Relaxed structures from a DFT study of interstitial H in amorphous Ga-Zn oxide (Ga:Zn = 2:1)

They can include metastable forms and reference structures, such as a clean host or a free molecule. Learned potentials proposed many of the starting structures, and made any amorphous part.

A periodic cell (Ga48HO96Zn24, charge -1), relaxed in r2SCAN:
169
Lattice="12.7739 0 0 0 12.7739 0 0 0 12.7739" pbc="T T T"
O 5.302 9.966 0.001
Ga 8.927 1.696 0.071
O 4.756 4.087 0.056
Ga 0.898 4.497 0.178
O 7.262 5.012 0.299
Ga 4.64 11.688 0.367
Ga 9.035 11.518 0.499
O 2.796 11.619 0.471
Ga 3.645 5.523 0.667
Ga 4.21 8.525 0.746
Zn 3.482 2.716 0.959
O 10.795 7.9 0.97
O 0.05 10.037 1.079
Ga 1.938 10.062 1.089
O 9.801 0.28 1.203
O 12.636 0.812 1.187
Ga 11.521 6.239 1.249
Ga 7.116 8.994 1.27
Zn 1.676 0.167 1.416
O 7.798 2.459 1.395
Ga 6.314 3.84 1.501
O 2.264 4.457 1.512
O 7.727 10.71 1.474
O 12.645 3.88 1.836
Zn 8.38 5.849 1.776
O 10.147 5.13 1.903
O 5.326 12.388 1.899
O 2.857 1.388 2.127
O 8.249 7.766 2.1
O 5.594 8.384 2.114
Ga 11.222 0.695 2.318
O 3.037 8.957 2.284
O 5.046 2.95 2.481
O 4.209 5.927 2.472
Ga 9.865 8.434 2.53
O 10.398 10.155 2.5
O 12.72 6.508 2.582
O 1.33 11.399 2.749
Ga 12.285 10.621 2.826
Ga 11.105 3.847 2.857
O 6.933 5.12 2.87
Ga 8.449 1.807 3.036
O 10.319 2.186 3.017
Zn 4.476 1.092 3.06
Ga 1.08 4.635 3.121
Ga 6.53 11.897 3.188
Zn 2.992 7.24 3.306
Zn 5.991 6.868 3.404
O 8.172 12.772 3.445
Zn 4.08 4.284 3.602
Zn 4.593 9.486 3.645
O 11.474 12.185 3.571
Zn 9.583 11.456 3.787
O 10.32 7.404 4.033
O 6.291 10.317 4.019
O 2.302 3.548 4.058
Ga 12.219 7.363 4.12
O 12.71 9.215 4.058
O 1.751 6.115 4.197
Ga 2.139 11.893 4.303
O 12.07 4.292 4.374
O 5.562 0.277 4.492
O 7.707 2.548 4.498
Zn 7.155 4.366 4.67
O 4.464 7.641 4.662
O 7.332 7.535 4.839
O 3.445 10.663 4.768
O 2.804 0.713 4.917
O 5.226 4.501 5.234
Zn 7.419 9.43 5.227
Ga 8.966 6.888 5.301
O 9.125 10.375 5.308
Ga 2.021 2.363 5.374
Zn 7.096 1.009 5.479
O 8.746 5.079 5.635
O 0.777 11.579 5.555
O 0.279 1.839 5.827
Ga 0.269 9.787 5.792
Ga 1.276 5.923 5.941
O 12.6 7.106 5.912
Zn 4.355 0.341 6.125
Ga 12.028 3.511 6.07
O 10.315 2.652 6.389
Ga 4.345 7.153 6.393
Ga 12.739 0.159 6.497
Ga 3.316 10.274 6.542
Ga 4.949 3.308 6.567
O 0.965 4.284 6.612
O 8.285 0.06 6.651
O 1.768 9.276 6.702
Ga 10.198 10.857 6.702
O 10.947 12.561 6.651
O 3.228 2.707 6.768
O 5.727 1.601 6.912
O 9.486 7.752 6.854
O 11.607 9.718 6.857
O 2.662 6.586 7
Ga 9.666 1.123 7.2
Ga 9.389 4.202 7.162
O 4.175 8.848 7.329
O 11.223 4.738 7.438
Zn 11.414 7.768 7.412
O 6.885 9.667 7.385
O 3.496 11.868 7.417
O 5.674 6.843 7.722
O 5.919 3.887 8.006
Ga 8.482 8.795 7.953
Zn 7.538 11.601 7.966
Ga 2.008 8.033 8.089
O 8.427 2.601 8.216
Zn 2.24 3.625 8.15
O 9.23 10.471 8.291
O 0.519 12.637 8.257
Ga 5.688 8.626 8.412
O 8.428 5.301 8.456
Ga 6.52 2.047 8.625
Ga 6.576 5.465 8.569
O 0.25 8.171 8.675
Ga 2.283 12.117 8.84
O 0.613 2.886 8.87
O 10.292 0.923 9.047
Ga 12.211 4.255 8.953
O 6.985 0.254 9.145
O 10.699 7.23 9.311
O 7.809 7.868 9.384
Ga 11.856 12.769 9.504
O 3.238 4.465 9.611
O 2.048 10.423 9.551
Ga 9.097 6.527 9.701
O 2.733 7.515 9.698
O 2.746 0.802 9.785
Ga 9.516 2.451 9.75
O 0.414 5.639 9.803
Zn 0.178 9.921 9.754
O 11.429 11.04 9.801
O 10.806 3.706 10.007
O 5.122 9.133 10.054
O 5.599 2.334 10.211
Ga 12.31 7.224 10.173
Ga 2.271 5.839 10.319
Zn 9.627 10.62 10.34
Zn 1.315 1.93 10.391
O 6.376 5.303 10.468
O 7.602 10.726 10.615
Zn 3.148 9.194 10.682
Zn 4.729 3.959 10.774
Ga 6.953 12.484 10.881
O 12.572 0.716 10.993
Zn 4.205 1.199 10.966
O 8.345 2.701 11.188
O 9.196 5.603 11.287
O 12.429 8.647 11.301
Ga 6.424 9.492 11.28
Ga 7.779 4.431 11.396
O 5.276 12.481 11.603
Zn 10.728 4.402 11.826
O 8.321 0.098 12.044
O 0.754 2.956 11.991
O 2.201 5.622 12.115
Zn 6.308 6.56 12.129
H 3.35 1.958 12.161
O 7.256 8.228 12.307
O 10.091 10.384 12.262
O 12.141 5.565 12.444
Ga 12.208 1.757 12.454
O 2.667 8.989 12.508
O 10.572 2.591 12.645
O 4.534 6.95 12.617
Ga 11.52 9.301 12.747

A periodic cell (Ga48HO96Zn24, charge -1), relaxed in HSE06:
169
Lattice="12.7739 0 0 0 12.7739 0 0 0 12.7739" pbc="T T T"
Ga 8.927 1.693 0.066
O 4.766 4.097 0.05
Ga 0.899 4.492 0.186
O 7.267 5.003 0.287
Ga 4.644 11.684 0.377
Ga 9.036 11.517 0.485
O 2.804 11.604 0.488
Ga 3.648 5.516 0.666
Ga 4.217 8.524 0.745
Zn 3.477 2.718 0.95
O 10.809 7.89 0.972
O 0.061 10.028 1.087
Ga 1.945 10.048 1.087
O 9.796 0.275 1.199
O 12.632 0.81 1.184
Ga 11.533 6.232 1.27
Ga 7.126 8.978 1.258
Zn 1.674 0.156 1.425
O 7.802 2.451 1.388
O 7.747 10.681 1.447
Ga 6.318 3.839 1.489
O 2.269 4.448 1.509
Zn 8.388 5.832 1.767
O 12.654 3.893 1.856
O 10.16 5.13 1.927
O 5.34 12.374 1.904
O 2.873 1.371 2.109
O 8.261 7.752 2.077
O 5.602 8.386 2.106
Ga 11.219 0.687 2.307
O 3.044 8.95 2.28
O 5.054 2.948 2.461
O 4.208 5.919 2.467
Ga 9.867 8.423 2.518
O 10.412 10.133 2.511
O 12.717 6.523 2.604
Ga 12.291 10.616 2.83
O 1.327 11.401 2.763
Ga 11.113 3.84 2.869
O 6.935 5.113 2.856
Zn 4.495 1.095 3.034
Ga 8.457 1.79 3.02
O 10.323 2.18 3
Ga 1.095 4.616 3.13
Ga 6.516 11.906 3.219
Zn 2.998 7.227 3.304
Zn 5.994 6.869 3.394
O 8.167 12.76 3.43
Zn 4.089 4.273 3.596
O 11.468 12.177 3.554
Zn 4.585 9.482 3.652
Zn 9.582 11.442 3.776
O 10.312 7.411 4.035
O 6.278 10.321 4.026
O 2.309 3.525 4.056
Ga 12.202 7.381 4.125
O 12.715 9.222 4.072
O 1.769 6.086 4.194
Ga 2.133 11.892 4.314
O 12.073 4.273 4.383
O 5.56 0.287 4.499
O 7.729 2.535 4.482
Zn 7.168 4.349 4.651
O 4.461 7.635 4.664
O 7.339 7.541 4.825
O 3.432 10.662 4.782
O 2.793 0.708 4.928
O 5.245 4.46 5.218
Zn 7.416 9.435 5.225
Ga 8.96 6.889 5.298
O 9.115 10.394 5.317
Ga 2.023 2.359 5.382
Zn 7.095 1.026 5.483
O 8.746 5.083 5.635
O 0.77 11.586 5.564
O 0.285 1.843 5.85
Ga 0.272 9.798 5.8
Ga 1.274 5.922 5.929
O 12.604 7.104 5.904
Zn 4.345 0.351 6.132
Ga 12.033 3.511 6.079
O 10.316 2.657 6.403
Ga 4.333 7.181 6.399
Ga 12.736 0.164 6.507
Ga 4.952 3.306 6.571
O 0.965 4.293 6.614
Ga 3.312 10.283 6.555
O 8.284 0.079 6.661
O 1.763 9.294 6.726
Ga 10.194 10.863 6.704
O 10.945 12.564 6.659
O 3.23 2.718 6.769
O 9.476 7.759 6.845
O 11.597 9.721 6.839
O 5.725 1.604 6.918
O 2.648 6.611 6.987
Ga 9.67 1.128 7.205
Ga 9.394 4.21 7.158
O 4.19 8.865 7.32
O 11.228 4.73 7.444
Zn 11.404 7.778 7.4
O 6.889 9.666 7.39
O 3.487 11.872 7.427
O 5.662 6.845 7.721
O 5.917 3.891 8.004
Ga 8.482 8.798 7.951
Zn 7.545 11.609 7.967
Zn 2.245 3.642 8.149
Ga 1.979 8.028 8.088
O 8.424 2.607 8.225
O 9.229 10.469 8.29
O 0.514 12.648 8.263
O 8.423 5.304 8.442
Ga 5.694 8.626 8.41
Ga 6.524 2.046 8.626
Ga 6.573 5.468 8.56
O 0.231 8.184 8.67
Ga 2.275 12.122 8.848
O 0.626 2.911 8.886
O 10.297 0.937 9.044
Ga 12.212 4.263 8.963
O 6.974 0.25 9.153
O 10.684 7.237 9.306
O 7.806 7.862 9.368
Ga 11.851 0.002 9.505
O 3.233 4.492 9.613
O 2.038 10.441 9.572
Ga 9.517 2.459 9.748
Ga 9.089 6.524 9.691
O 2.705 7.522 9.694
O 2.737 0.795 9.8
O 0.4 5.657 9.813
Zn 0.175 9.931 9.774
O 11.426 11.053 9.799
O 10.808 3.707 10.005
O 5.127 9.13 10.047
O 5.595 2.338 10.2
Ga 12.293 7.24 10.158
Ga 2.257 5.849 10.331
Zn 9.632 10.616 10.348
Zn 1.309 1.932 10.398
O 6.384 5.299 10.456
O 7.6 10.724 10.628
Zn 3.146 9.197 10.678
Zn 4.724 3.961 10.765
Ga 6.954 12.479 10.885
O 12.562 0.724 10.99
Zn 4.216 1.187 10.953
O 8.35 2.704 11.184
O 9.193 5.594 11.268
O 12.416 8.645 11.3
Ga 6.416 9.495 11.282
Ga 7.779 4.428 11.386
O 5.289 12.491 11.627
Zn 10.73 4.401 11.824
O 8.329 0.099 12.035
O 0.749 2.952 12.007
H 3.343 2 12.123
O 2.197 5.618 12.121
Zn 6.296 6.548 12.12
O 7.236 8.22 12.296
O 10.109 10.386 12.267
Ga 12.206 1.754 12.455
O 12.14 5.547 12.471
O 2.675 8.986 12.509
O 10.57 2.58 12.635
O 4.53 6.947 12.626
Ga 11.527 9.296 12.758
O 5.294 9.967 12.768

A periodic cell (Ga48HO96Zn24, charge -1), relaxed in r2SCAN:
169
Lattice="12.7739 0 0 0 12.7739 0 0 0 12.7739" pbc="T T T"
Ga 8.988 1.668 0.065
Ga 0.871 4.54 0.158
O 7.117 4.919 0.331
Ga 4.655 11.691 0.309
O 2.813 11.583 0.421
Ga 9.082 11.502 0.493
Ga 3.599 5.547 0.577
Ga 4.222 8.517 0.724
Zn 3.478 2.876 1.003
O 10.806 7.91 0.978
O 0.071 10.048 1.075
Ga 1.958 10.039 1.07
O 9.877 0.268 1.172
O 12.69 0.837 1.2
Ga 7.096 9.01 1.239
Ga 11.531 6.253 1.269
Zn 1.7 0.128 1.373
O 7.907 2.431 1.437
O 2.223 4.544 1.509
O 7.748 10.713 1.455
Ga 6.545 3.772 1.73
Zn 8.39 5.896 1.716
O 3.015 1.334 1.83
O 12.636 3.894 1.807
O 5.393 12.385 1.808
O 10.14 5.132 1.885
O 8.247 7.787 2.055
O 5.592 8.359 2.078
Ga 11.274 0.677 2.318
O 3.047 8.949 2.278
O 5.069 3.002 2.412
O 4.259 5.907 2.394
Ga 9.846 8.47 2.512
O 10.415 10.178 2.47
O 12.716 6.527 2.616
O 1.376 11.414 2.746
Ga 11.11 3.854 2.84
Ga 12.32 10.634 2.816
O 7.06 5.138 2.937
Zn 4.523 1.077 2.97
O 10.397 2.166 3.037
Ga 8.556 1.762 3.07
Ga 1.08 4.605 3.126
Ga 6.606 11.871 3.089
Zn 3.025 7.205 3.253
Zn 6.019 6.877 3.394
O 8.254 12.741 3.404
Zn 4.07 4.32 3.584
Zn 4.598 9.48 3.648
O 11.517 12.179 3.578
Zn 9.634 11.429 3.823
O 6.318 10.293 3.922
O 2.322 3.436 3.96
O 10.29 7.444 4.022
Ga 12.171 7.425 4.108
O 12.706 9.255 4.065
O 1.846 6.032 4.176
O 5.67 0.308 4.341
O 12.099 4.282 4.348
Ga 2.182 11.865 4.322
O 7.747 2.587 4.443
O 4.466 7.621 4.64
O 2.969 0.67 4.815
Zn 7.185 4.394 4.754
O 7.335 7.536 4.805
O 3.472 10.636 4.814
O 5.235 4.479 5.186
Ga 2.114 2.259 5.311
Ga 8.958 6.923 5.314
Zn 7.35 9.446 5.255
O 9.099 10.371 5.315
Zn 7.128 1.045 5.414
O 0.792 11.605 5.556
O 8.762 5.109 5.671
O 0.351 1.832 5.806
Ga 0.235 9.828 5.811
Ga 1.259 5.965 5.893
O 12.597 7.147 5.875
Zn 4.624 0.057 6.072
Ga 12.066 3.516 6.055
O 10.374 2.686 6.413
Ga 4.31 7.17 6.38
Ga 12.742 0.176 6.501
Ga 4.93 3.293 6.526
O 8.331 0.138 6.593
O 0.928 4.347 6.592
Ga 3.291 10.298 6.604
O 3.202 2.752 6.742
O 1.726 9.305 6.726
Ga 10.131 10.888 6.736
O 10.956 12.572 6.654
O 5.754 1.63 6.84
H 5.769 11.665 6.775
O 9.498 7.736 6.886
O 11.564 9.752 6.861
O 2.624 6.609 6.976
Ga 9.703 1.15 7.195
Ga 9.414 4.25 7.193
O 4.136 8.844 7.339
O 6.886 9.446 7.285
O 11.217 4.813 7.434
Zn 11.397 7.786 7.418
O 3.305 11.925 7.422
O 5.602 6.798 7.729
Zn 7.194 11.711 7.656
O 5.943 3.899 7.938
Ga 8.478 8.789 7.979
Zn 2.161 3.701 8.052
Ga 1.958 8.035 8.075
O 8.454 2.651 8.201
O 9.118 10.512 8.274
O 0.465 12.688 8.287
Ga 5.671 8.582 8.392
Ga 6.579 2.076 8.527
O 8.42 5.323 8.497
Ga 6.569 5.465 8.557
O 0.192 8.151 8.67
O 0.554 2.915 8.822
Ga 12.162 4.294 8.947
Ga 2.175 12.106 8.867
O 7.002 0.292 9.125
O 10.275 0.953 9.052
O 10.627 7.271 9.405
O 7.767 7.874 9.423
Ga 11.805 0.003 9.528
O 3.132 4.502 9.529
O 1.989 10.423 9.597
O 2.691 7.53 9.678
Ga 9.505 2.474 9.757
O 0.361 5.649 9.815
Ga 9.039 6.536 9.783
Zn 0.131 9.906 9.764
O 11.394 11.042 9.786
O 2.65 0.743 9.933
O 10.764 3.757 10.019
O 5.106 9.135 10.025
O 5.564 2.37 10.082
Ga 12.263 7.226 10.202
Zn 1.234 1.985 10.334
Ga 2.212 5.867 10.306
Zn 9.589 10.605 10.29
Zn 4.396 0.962 10.447
O 6.327 5.268 10.458
Zn 4.625 3.963 10.621
Zn 3.133 9.185 10.67
O 7.615 10.697 10.658
Ga 7.037 12.457 10.84
O 12.53 0.763 10.995
O 8.33 2.672 11.203
Ga 6.428 9.446 11.241
O 12.453 8.647 11.318
Ga 7.68 4.369 11.421
O 9.081 5.579 11.364
O 5.328 12.504 11.552
Zn 10.655 4.432 11.852
O 8.367 0.086 12.04
O 0.861 2.942 12.03
O 2.093 5.74 12.105
Zn 6.287 6.535 12.105
O 10.106 10.37 12.236
O 7.243 8.191 12.296
O 12.093 5.577 12.439
Ga 12.251 1.794 12.48
O 2.673 8.96 12.499
O 10.602 2.61 12.647
O 4.384 4.013 12.553
O 4.518 6.952 12.554
Ga 11.53 9.308 12.749
O 5.318 9.959 12.744

A periodic cell (Ga48HO96Zn24, charge -1), relaxed in HSE06:
169
Lattice="12.7739 0 0 0 12.7739 0 0 0 12.7739" pbc="T T T"
Ga 8.987 1.665 0.059
Ga 0.869 4.534 0.168
O 7.12 4.91 0.319
Ga 4.659 11.687 0.314
O 2.823 11.567 0.443
Ga 9.076 11.502 0.478
Ga 3.597 5.54 0.571
Ga 4.232 8.512 0.725
Zn 3.461 2.885 1.005
O 10.819 7.902 0.98
O 0.084 10.04 1.084
Ga 1.967 10.023 1.067
O 9.869 0.264 1.167
O 12.687 0.83 1.194
Ga 7.108 8.995 1.232
Ga 11.537 6.245 1.286
Zn 1.701 0.119 1.389
O 7.912 2.424 1.431
O 7.767 10.688 1.44
O 2.224 4.535 1.509
Ga 6.556 3.768 1.717
Zn 8.399 5.882 1.714
O 3.036 1.315 1.805
O 12.644 3.897 1.829
O 5.426 12.385 1.792
O 10.151 5.129 1.909
O 8.262 7.776 2.036
O 5.603 8.356 2.071
Ga 11.272 0.667 2.305
O 3.056 8.942 2.274
O 5.077 3.005 2.387
O 4.251 5.901 2.386
Ga 9.853 8.457 2.506
O 10.435 10.155 2.485
O 12.712 6.535 2.63
Ga 12.33 10.627 2.824
O 1.375 11.419 2.764
Zn 4.558 1.084 2.926
Ga 11.117 3.846 2.853
O 7.061 5.131 2.923
O 10.4 2.159 3.019
Ga 8.565 1.744 3.055
Ga 1.09 4.59 3.135
Ga 6.6 11.874 3.104
Zn 3.03 7.191 3.255
Zn 6.023 6.882 3.391
O 8.254 12.729 3.392
Zn 4.084 4.312 3.577
O 11.514 12.172 3.561
Zn 4.586 9.478 3.658
Zn 9.637 11.415 3.814
O 6.306 10.295 3.92
O 2.329 3.426 3.963
O 10.291 7.446 4.023
Ga 12.168 7.435 4.113
O 12.719 9.256 4.077
O 1.843 6.019 4.175
O 5.668 0.316 4.332
Ga 2.175 11.867 4.338
O 7.768 2.571 4.428
O 12.1 4.266 4.358
O 4.463 7.616 4.645
Zn 7.204 4.375 4.734
O 2.954 0.668 4.839
O 7.346 7.544 4.793
O 3.459 10.637 4.831
O 5.255 4.445 5.169
Zn 7.351 9.453 5.25
Ga 2.114 2.261 5.321
Ga 8.958 6.921 5.309
O 9.093 10.39 5.325
Zn 7.124 1.051 5.411
O 0.784 11.613 5.566
O 8.764 5.111 5.67
O 0.354 1.838 5.826
Ga 0.244 9.837 5.816
Ga 1.255 5.963 5.887
O 12.6 7.146 5.873
Zn 4.607 0.078 6.067
Ga 12.066 3.515 6.065
O 10.371 2.687 6.428
Ga 4.299 7.196 6.388
Ga 12.737 0.181 6.511
Ga 4.934 3.297 6.527
O 8.324 0.15 6.605
O 0.924 4.355 6.599
Ga 3.296 10.308 6.621
O 3.205 2.774 6.739
Ga 10.128 10.89 6.743
O 10.952 12.573 6.665
O 5.754 1.637 6.841
O 1.727 9.325 6.75
O 11.56 9.756 6.839
H 5.747 11.656 6.75
O 9.489 7.739 6.876
O 2.612 6.633 6.964
Ga 9.7 1.151 7.202
Ga 9.417 4.253 7.188
O 4.151 8.857 7.338
O 6.889 9.459 7.293
O 11.219 4.8 7.439
Zn 11.388 7.804 7.402
O 3.303 11.927 7.44
Zn 7.172 11.729 7.65
O 5.598 6.803 7.722
O 5.94 3.906 7.934
Ga 8.476 8.788 7.974
Zn 2.165 3.715 8.056
Ga 1.931 8.033 8.074
O 8.446 2.651 8.21
O 9.138 10.49 8.283
O 0.462 12.702 8.293
Ga 5.681 8.582 8.393
Ga 6.575 2.078 8.526
O 8.417 5.32 8.484
Ga 6.569 5.47 8.546
O 0.173 8.17 8.666
O 0.566 2.94 8.843
Ga 2.17 12.118 8.876
Ga 12.163 4.302 8.955
O 6.973 0.288 9.132
O 10.276 0.964 9.053
O 10.608 7.285 9.401
O 7.756 7.857 9.399
Ga 11.802 0.013 9.529
O 3.125 4.535 9.53
O 1.984 10.449 9.624
O 2.66 7.54 9.675
Ga 9.503 2.481 9.755
O 0.342 5.67 9.823
Ga 9.031 6.531 9.77
Zn 0.135 9.921 9.79
O 11.399 11.058 9.795
O 2.655 0.75 9.938
O 10.763 3.758 10.014
O 5.114 9.131 10.022
O 5.547 2.375 10.064
Ga 12.244 7.249 10.181
Zn 1.233 1.985 10.343
Ga 2.193 5.88 10.318
Zn 9.6 10.594 10.295
Zn 4.408 0.947 10.445
O 6.335 5.266 10.446
Zn 4.62 3.971 10.608
Zn 3.133 9.191 10.665
O 7.616 10.693 10.67
Ga 7.037 12.448 10.841
O 12.527 0.772 10.991
O 8.333 2.676 11.2
Ga 6.42 9.453 11.248
O 9.078 5.573 11.346
O 12.438 8.646 11.32
Ga 7.68 4.368 11.411
O 5.332 12.497 11.557
Zn 10.656 4.429 11.847
O 8.366 0.088 12.032
O 0.862 2.936 12.046
O 2.084 5.738 12.113
Zn 6.276 6.528 12.092
O 10.12 10.372 12.244
O 7.227 8.186 12.287
Ga 12.251 1.79 12.48
O 4.369 4.014 12.539
O 12.089 5.552 12.467
O 2.686 8.957 12.499
O 10.601 2.597 12.633
O 4.516 6.946 12.563
O 5.314 9.959 12.743
Ga 11.536 9.306 12.763
